Relaxed structures: I41/amd ZrSiO4(100) on R-3m KLuS2(0001)

2 cells of ZrSiO4(100) on 6 of KLuS2(0001), with [010] along [1-100]; the film is strained by +3.0% and −1.6% in the plane and +0.3% along its normal. The learned potential PET-MAD placed the film on the substrate, for up to three pairs of terminations. DFT then relaxed up to 6 Å on each side of the interface, with the rest of the substrate held and the rest of the film rigid, and the same atoms of each slab alone.

The interface (18 K, 18 Lu, 96 O, 36 S, 24 Si and 24 Zr atoms), relaxed in r2SCAN+rVV10:
216
Lattice="-5.8923 -3.4019 0 5.8923 -10.2057 0 0 0 56" pbc="T T F"
K 1.945 -10.219 6.846
K -0.019 -6.817 6.846
K -1.984 -3.416 6.846
S -0.006 -11.341 8.735
S -1.97 -7.939 8.735
S 1.966 -7.936 8.716
S -3.934 -4.538 8.735
S 0.002 -4.534 8.716
S -1.962 -1.132 8.716
Lu 1.943 -12.484 10.197
Lu -0.021 -9.082 10.197
Lu 3.94 -9.066 10.173
Lu -1.985 -5.68 10.197
Lu 1.976 -5.664 10.173
Lu 0.012 -2.262 10.173
S 1.971 -10.2 11.648
S 0.007 -6.799 11.648
S -1.957 -3.397 11.648
S 3.919 -6.809 11.652
S 1.955 -3.407 11.652
S -0.009 -0.005 11.652
K 0 -11.34 13.779
K -1.964 -7.938 13.779
K 1.964 -7.938 13.779
K -3.928 -4.536 13.779
K 0 -4.536 13.779
K -1.964 -1.134 13.779
S 0 -9.072 15.954
S 3.928 -9.072 15.954
S -1.964 -5.67 15.954
S 1.964 -5.67 15.954
S -3.928 -2.268 15.954
S 0 -2.268 15.954
Lu 1.964 -10.206 17.405
Lu 0 -6.804 17.405
Lu 3.928 -6.804 17.405
Lu -1.964 -3.402 17.405
Lu 1.964 -3.402 17.405
Lu 0 0 17.405
S 0 -11.34 18.856
S -1.964 -7.938 18.856
S 1.964 -7.938 18.856
S -3.928 -4.536 18.856
S 0 -4.536 18.856
S -1.964 -1.134 18.856
K 0 -9.072 21.031
K 3.928 -9.072 21.031
K -1.964 -5.67 21.031
K 1.964 -5.67 21.031
K -3.928 -2.268 21.031
K 0 -2.268 21.031
S -1.951 -10.206 23.198
S 1.961 -10.219 23.218
S -3.926 -6.789 23.202
S 0 -6.802 23.197
S -5.881 -3.397 23.222
S -1.984 -3.399 23.224
Lu 1.987 -7.93 24.644
Lu -0.011 -11.353 24.692
Lu -1.982 -7.947 24.65
Lu -3.954 -4.541 24.7
Lu 0.013 -4.518 24.651
Lu -1.947 -1.124 24.688
S -0.013 -9.059 26.079
S 3.933 -9.06 26.099
S -1.96 -5.692 26.083
S 1.97 -5.665 26.103
S -0.001 -2.274 26.109
S 1.962 -12.463 26.169
K 1.939 -10.057 28.046
K 0.012 -6.815 27.961
K -1.935 -3.505 28.051
O 0.217 -10.492 30.223
O 2.617 -7.966 30.219
O -2.722 -5.373 30.227
O -0.316 -2.849 30.23
O 2.777 -10.562 31.24
O 0.064 -7.878 31.233
O -0.163 -5.46 31.242
Si -0.409 -9.454 31.29
O 4.862 -9.335 31.299
O -2.016 -9.109 31.292
Si 3.255 -8.987 31.295
Si -3.356 -4.351 31.304
O 1.919 -4.228 31.299
O -4.962 -4.004 31.305
Si 0.312 -3.885 31.297
O -2.875 -2.778 31.251
Zr 1.02 -11.95 31.446
Zr 1.831 -6.495 31.447
Zr -1.12 -1.39 31.45
Zr -1.929 -6.842 31.451
O 0.093 -10.29 32.63
O 2.757 -8.146 32.632
O -2.856 -5.193 32.638
O -0.19 -3.046 32.635
O 1.26 -12.321 33.496
O -1.684 -7.219 33.496
O 1.589 -6.119 33.496
O -1.358 -1.015 33.496
Zr 0.315 -10.696 34.711
Si 3.998 -10.274 34.714
O 2.4 -9.991 34.716
O -1.703 -9.691 34.709
O 4.553 -8.749 34.709
O 0.45 -8.448 34.717
Si -1.147 -8.166 34.713
Zr 2.535 -7.742 34.712
Zr -2.631 -5.595 34.715
Si 1.051 -5.171 34.713
O -0.546 -4.889 34.718
O -4.65 -4.587 34.71
O 1.607 -3.647 34.711
O -2.496 -3.345 34.716
Si -4.094 -3.063 34.712
Zr -0.411 -2.64 34.712
O 1.26 -12.343 35.928
O -1.686 -7.24 35.928
O 1.59 -6.096 35.929
O -1.356 -0.994 35.929
O 0.114 -10.35 36.803
O 2.734 -8.09 36.803
O -2.832 -5.247 36.803
O -0.212 -2.987 36.803
Zr 1.056 -11.982 38.022
O 2.726 -10.546 38.022
Si -0.426 -9.421 38.022
O 4.873 -9.308 38.022
O -2.024 -9.129 38.023
Si 3.275 -9.019 38.021
O 0.124 -7.895 38.022
Zr -1.89 -6.879 38.022
Zr 1.793 -6.46 38.022
O -0.22 -5.443 38.022
Si -3.372 -4.318 38.022
O 1.927 -4.205 38.022
O -4.97 -4.026 38.023
Si 0.329 -3.916 38.021
O -2.822 -2.792 38.022
Zr -1.153 -1.357 38.022
O 0.117 -10.349 39.241
O 2.734 -8.091 39.24
O -2.829 -5.246 39.241
O -0.212 -2.988 39.24
O 1.261 -12.342 40.116
O -1.685 -7.239 40.116
O 1.587 -6.098 40.116
O -1.359 -0.995 40.116
Zr 0.32 -10.712 41.335
Si 3.994 -10.272 41.335
O 2.395 -9.979 41.335
O -1.693 -9.695 41.334
O 4.543 -8.746 41.334
O 0.454 -8.457 41.335
Si -1.144 -8.168 41.334
Zr 2.529 -7.73 41.334
Zr -2.626 -5.609 41.335
Si 1.048 -5.169 41.335
O -0.551 -4.876 41.335
O -4.639 -4.593 41.334
O 1.597 -3.643 41.334
O -2.492 -3.355 41.335
Si -4.09 -3.065 41.334
Zr -0.417 -2.627 41.334
O 1.26 -12.343 42.553
O -1.686 -7.24 42.553
O 1.59 -6.096 42.553
O -1.356 -0.994 42.553
O 0.114 -10.35 43.428
O 2.734 -8.09 43.428
O -2.832 -5.247 43.428
O -0.212 -2.987 43.428
Zr 1.063 -11.998 44.646
O 2.716 -10.543 44.638
Si -0.422 -9.425 44.644
O 4.868 -9.298 44.638
O -2.02 -9.143 44.64
Si 3.27 -9.018 44.642
O 0.132 -7.899 44.639
Zr -1.883 -6.895 44.646
Zr 1.786 -6.445 44.647
O -0.23 -5.44 44.638
Si -3.368 -4.322 44.644
O 1.922 -4.196 44.638
O -4.966 -4.04 44.64
Si 0.324 -3.915 44.642
O -2.814 -2.797 44.639
Zr -1.16 -1.342 44.647
O 0.122 -10.367 45.86
O 2.727 -8.075 45.859
O -2.825 -5.264 45.86
O -0.219 -2.973 45.859
O 1.29 -12.396 46.717
O -1.656 -7.293 46.717
O 1.554 -6.05 46.718
O -1.392 -0.948 46.718
Zr 0.347 -10.766 47.905
Zr 2.497 -7.685 47.905
Zr -2.599 -5.663 47.905
Zr -0.449 -2.582 47.905
Si 4.012 -10.308 48.063
O 2.406 -9.947 48.079
O -1.659 -9.712 48.076
O 4.503 -8.736 48.078
O 0.438 -8.501 48.077
Si -1.168 -8.142 48.062
Si 1.066 -5.205 48.063
O -0.54 -4.844 48.079
O -4.605 -4.61 48.076
O 1.557 -3.634 48.078
O -2.508 -3.398 48.077
Si -4.114 -3.039 48.062
O 1.174 -12.194 49.125
O -1.772 -7.091 49.125
O 1.672 -6.255 49.126
O -1.274 -1.152 49.126

The strained slab of I41/amd ZrSiO4(100) alone (96 O, 24 Si and 24 Zr atoms), relaxed in r2SCAN+rVV10:
144
Lattice="-5.8923 -3.4019 0 5.8923 -10.2057 0 0 0 32" pbc="T T F"
O 0.204 -10.503 6.556
O 2.648 -7.931 6.556
O -2.742 -5.4 6.556
O -0.298 -2.828 6.556
O 2.767 -10.555 7.603
Si -0.403 -9.45 7.617
O 4.861 -9.346 7.603
O -2.008 -9.088 7.603
Si 3.256 -8.984 7.617
O 0.085 -7.879 7.602
O -0.179 -5.452 7.603
Si -3.349 -4.347 7.617
O 1.915 -4.244 7.603
O -4.954 -3.985 7.603
Si 0.31 -3.881 7.617
O -2.861 -2.776 7.602
Zr 1.031 -11.935 7.771
Zr -1.915 -6.832 7.771
Zr 1.821 -6.5 7.771
Zr -1.125 -1.397 7.771
O 0.086 -10.295 8.959
O 2.767 -8.138 8.959
O -2.861 -5.192 8.959
O -0.179 -3.035 8.959
O 1.255 -12.319 9.82
O -1.691 -7.216 9.82
O 1.599 -6.113 9.82
O -1.347 -1.01 9.82
Zr 0.316 -10.693 11.032
Si 4.001 -10.27 11.035
O 2.402 -9.989 11.037
O -1.7 -9.686 11.036
O 4.555 -8.745 11.035
O 0.453 -8.442 11.037
Si -1.146 -8.162 11.035
Zr 2.539 -7.738 11.032
Zr -2.63 -5.59 11.032
Si 1.055 -5.167 11.035
O -0.544 -4.886 11.037
O -4.646 -4.584 11.036
O 1.609 -3.642 11.036
O -2.493 -3.339 11.037
Si -4.092 -3.059 11.035
Zr -0.407 -2.636 11.032
O 1.263 -12.338 12.25
O -1.683 -7.235 12.25
O 1.593 -6.092 12.251
O -1.353 -0.989 12.251
O 0.117 -10.345 13.126
O 2.737 -8.085 13.126
O -2.829 -5.242 13.126
O -0.21 -2.982 13.126
Zr 1.058 -11.977 14.344
O 2.729 -10.541 14.345
Si -0.423 -9.416 14.345
O 4.876 -9.303 14.345
O -2.021 -9.124 14.345
Si 3.278 -9.014 14.344
O 0.127 -7.89 14.344
Zr -1.888 -6.874 14.344
Zr 1.796 -6.455 14.345
O -0.217 -5.438 14.345
Si -3.369 -4.314 14.345
O 1.93 -4.2 14.345
O -4.968 -4.021 14.345
Si 0.332 -3.911 14.344
O -2.819 -2.788 14.344
Zr -1.151 -1.352 14.345
O 0.12 -10.344 15.563
O 2.736 -8.086 15.563
O -2.826 -5.241 15.563
O -0.21 -2.983 15.563
O 1.264 -12.337 16.438
O -1.682 -7.234 16.438
O 1.59 -6.093 16.438
O -1.356 -0.99 16.438
Zr 0.322 -10.707 17.657
Si 3.996 -10.267 17.657
O 2.398 -9.975 17.658
O -1.69 -9.691 17.657
O 4.546 -8.741 17.657
O 0.457 -8.453 17.657
Si -1.141 -8.164 17.656
Zr 2.531 -7.725 17.657
Zr -2.624 -5.605 17.657
Si 1.05 -5.164 17.657
O -0.548 -4.872 17.658
O -4.636 -4.588 17.657
O 1.6 -3.638 17.657
O -2.489 -3.35 17.657
Si -4.087 -3.061 17.656
Zr -0.415 -2.622 17.657
O 1.263 -12.338 18.875
O -1.683 -7.235 18.875
O 1.593 -6.092 18.876
O -1.353 -0.989 18.876
O 0.117 -10.345 19.75
O 2.737 -8.085 19.75
O -2.829 -5.242 19.75
O -0.21 -2.982 19.75
Zr 1.066 -11.993 20.969
O 2.718 -10.538 20.961
Si -0.419 -9.42 20.966
O 4.871 -9.294 20.96
O -2.017 -9.138 20.962
Si 3.273 -9.013 20.965
O 0.135 -7.895 20.961
Zr -1.88 -6.89 20.969
Zr 1.789 -6.44 20.97
O -0.228 -5.435 20.961
Si -3.365 -4.317 20.966
O 1.924 -4.191 20.96
O -4.963 -4.035 20.962
Si 0.327 -3.91 20.965
O -2.811 -2.792 20.961
Zr -1.157 -1.337 20.97
O 0.124 -10.362 22.182
O 2.729 -8.071 22.181
O -2.822 -5.26 22.182
O -0.217 -2.968 22.181
O 1.293 -12.391 23.04
O -1.653 -7.288 23.04
O 1.557 -6.046 23.04
O -1.389 -0.943 23.04
Zr 0.35 -10.761 24.227
Zr 2.5 -7.681 24.228
Zr -2.596 -5.658 24.227
Zr -0.446 -2.578 24.228
Si 4.015 -10.303 24.386
O 2.409 -9.942 24.401
O -1.656 -9.708 24.399
O 4.506 -8.732 24.401
O 0.441 -8.496 24.399
Si -1.165 -8.137 24.384
Si 1.068 -5.2 24.386
O -0.537 -4.839 24.401
O -4.602 -4.605 24.399
O 1.559 -3.629 24.401
O -2.505 -3.393 24.399
Si -4.111 -3.034 24.384
O 1.176 -12.189 25.448
O -1.77 -7.087 25.448
O 1.674 -6.25 25.448
O -1.272 -1.147 25.448
